Relaxed structures: R-3 BaSnF6(10-10) on P63mc CdSe(11-20)

1 cell of BaSnF6(10-10) on 1 of CdSe(11-20), with [0001] along [0001]; the film is strained by +2.4% and −3.7% in the plane and +0.5% along its normal. The learned potential PET-MAD placed the film on the substrate, for up to three pairs of terminations. DFT then relaxed up to 6 Å on each side of the interface, with the rest of the substrate held and the rest of the film rigid, and the same atoms of each slab alone.

The interface (9 Ba, 22 Cd, 54 F, 22 Se and 9 Sn atoms), relaxed in r2SCAN+rVV10:
116
Lattice="7.0487 0 0 0 7.4971 0 0 0 57.6" pbc="T T F"
Se 0.739 2.359 7.229
Se 4.264 5.131 7.229
Cd 3.142 2.926 7.926
Cd 6.669 4.565 7.924
Cd 7.027 1.241 9.471
Cd 3.5 6.252 9.47
Se 4.348 1.275 9.565
Se 0.823 6.218 9.564
Se 0.837 2.482 11.678
Cd 3.493 2.511 11.745
Se 4.361 5.013 11.679
Cd 7.017 4.984 11.746
Se 4.394 1.25 13.866
Cd 7.047 1.25 13.866
Se 0.87 6.248 13.866
Cd 3.523 6.248 13.866
Se 0.87 2.499 16.03
Cd 3.523 2.499 16.03
Se 4.394 4.998 16.03
Cd 7.047 4.998 16.03
Se 4.394 1.25 18.194
Cd 7.047 1.25 18.194
Se 0.87 6.248 18.194
Cd 3.523 6.248 18.194
Se 0.87 2.499 20.358
Cd 3.523 2.499 20.358
Se 4.394 4.998 20.358
Cd 7.047 4.998 20.358
Se 4.394 1.25 22.522
Cd 7.047 1.25 22.522
Se 0.87 6.248 22.522
Cd 3.523 6.248 22.522
Cd 7.026 4.957 24.63
Se 0.836 2.457 24.737
Cd 3.494 2.471 24.684
Se 4.377 4.969 24.663
Se 0.86 6.27 26.749
Cd 3.513 6.221 26.837
Se 4.347 1.235 26.876
Cd 7.019 1.272 26.982
Cd 6.857 4.649 28.478
Cd 3.114 2.749 28.634
Se 4.34 4.984 28.981
Se 0.673 2.359 29.26
F 0.131 6.24 30.308
F 2.699 0.154 30.74
F 2.53 5.112 31.563
Sn 1.371 6.662 31.798
Ba 4.849 6.516 31.942
F 0.108 0.628 32.199
F 2.373 2.436 32.472
F 4.897 3.915 32.761
F 0.147 5.485 32.86
F 4.848 1.351 33.423
F 2.496 7.086 33.373
Sn 3.646 2.856 33.884
Ba 0.159 2.844 33.951
F 2.499 4.39 34.346
F 4.816 6.152 34.583
F 0.152 0.199 34.957
F 2.491 1.772 35.069
F 4.885 3.246 35.374
F 0.166 5.081 35.683
Ba 2.491 6.606 36.057
Sn 6.02 6.595 36.082
F 4.822 0.62 36.434
F 0.114 2.417 36.679
F 2.539 3.917 37.068
F 4.806 5.516 37.185
F 0.182 7.013 37.573
F 2.54 1.34 37.802
Sn 1.323 2.842 38.188
Ba 4.848 2.839 38.187
F 0.107 4.347 38.566
F 2.464 6.165 38.803
F 4.889 0.169 39.192
F 0.107 1.767 39.308
F 2.531 3.264 39.696
F 4.89 5.089 39.925
Ba 0.149 6.588 40.31
Sn 3.672 6.591 40.311
F 2.457 0.599 40.689
F 4.813 2.417 40.926
F 0.19 3.917 41.315
F 2.456 5.516 41.432
F 4.881 7.013 41.819
F 0.191 1.34 42.048
Ba 2.498 2.839 42.434
Sn 6.022 2.842 42.434
F 4.806 4.347 42.812
F 0.114 6.165 43.049
F 2.539 0.169 43.438
F 4.806 1.767 43.555
F 0.182 3.264 43.943
F 2.54 5.089 44.172
Sn 1.323 6.59 44.542
Ba 4.858 6.573 44.606
F 0.125 0.604 44.946
F 2.457 2.442 45.272
F 4.846 3.918 45.579
F 0.151 5.485 45.672
F 2.521 7.024 46.055
F 4.836 1.285 46.301
Ba 0.131 2.856 46.681
Sn 3.695 2.825 46.772
F 2.498 4.343 47.215
F 4.872 6.136 47.341
F 0.115 0.22 47.815
F 2.434 1.779 47.893
F 4.988 3.224 48.168
F 0.163 5.033 48.481
Ba 2.496 6.639 48.692
Sn 5.992 6.543 48.949
F 4.751 0.541 49.25
F 4.652 5.537 49.971
F 0.3 6.903 50.326

The strained slab of R-3 BaSnF6(10-10) alone (9 Ba, 54 F and 9 Sn atoms), relaxed in r2SCAN+rVV10:
72
Lattice="7.0487 0 0 0 7.4971 0 0 0 33.6" pbc="T T F"
F 0.006 6.265 6.819
F 2.668 0.157 7.186
F 2.591 5.139 7.882
Sn 1.348 6.626 8.204
Ba 4.847 6.535 8.42
F 0.129 0.63 8.674
F 2.351 2.455 8.958
F 4.892 3.919 9.24
F 0.177 5.442 9.322
F 2.476 7.028 9.8
F 4.838 1.343 9.889
Ba 0.155 2.823 10.445
Sn 3.64 2.852 10.354
F 2.498 4.386 10.828
F 4.818 6.154 11.058
F 0.144 0.186 11.446
F 2.494 1.751 11.537
F 4.877 3.232 11.85
F 0.158 5.069 12.167
Ba 2.482 6.598 12.514
Sn 6.013 6.582 12.572
F 4.814 0.607 12.919
F 0.106 2.404 13.169
F 2.531 3.905 13.558
F 4.798 5.504 13.674
F 0.174 7.001 14.062
F 2.532 1.328 14.291
Sn 1.315 2.83 14.677
Ba 4.84 2.827 14.677
F 0.099 4.335 15.055
F 2.456 6.153 15.292
F 4.881 0.157 15.681
F 0.099 1.755 15.798
F 2.523 3.252 16.185
F 4.882 5.077 16.414
Ba 0.141 6.575 16.8
Sn 3.664 6.579 16.8
F 2.449 0.586 17.178
F 4.805 2.404 17.415
F 0.182 3.905 17.804
F 2.448 5.504 17.921
F 4.873 7.001 18.308
F 0.183 1.328 18.538
Ba 2.49 2.827 18.923
Sn 6.014 2.83 18.923
F 4.798 4.335 19.301
F 0.106 6.153 19.538
F 2.531 0.157 19.927
F 4.798 1.755 20.044
F 0.174 3.252 20.432
F 2.532 5.077 20.661
Sn 1.315 6.578 21.031
Ba 4.85 6.561 21.095
F 0.117 0.592 21.435
F 2.449 2.43 21.761
F 4.838 3.906 22.068
F 0.143 5.473 22.161
F 2.513 7.012 22.544
F 4.828 1.273 22.79
Ba 0.123 2.844 23.171
Sn 3.687 2.813 23.261
F 2.49 4.331 23.705
F 4.864 6.124 23.83
F 0.107 0.208 24.304
F 2.426 1.766 24.382
F 4.98 3.212 24.658
F 0.155 5.021 24.971
Ba 2.488 6.627 25.181
Sn 5.984 6.53 25.438
F 4.742 0.529 25.739
F 4.644 5.524 26.46
F 0.292 6.891 26.815
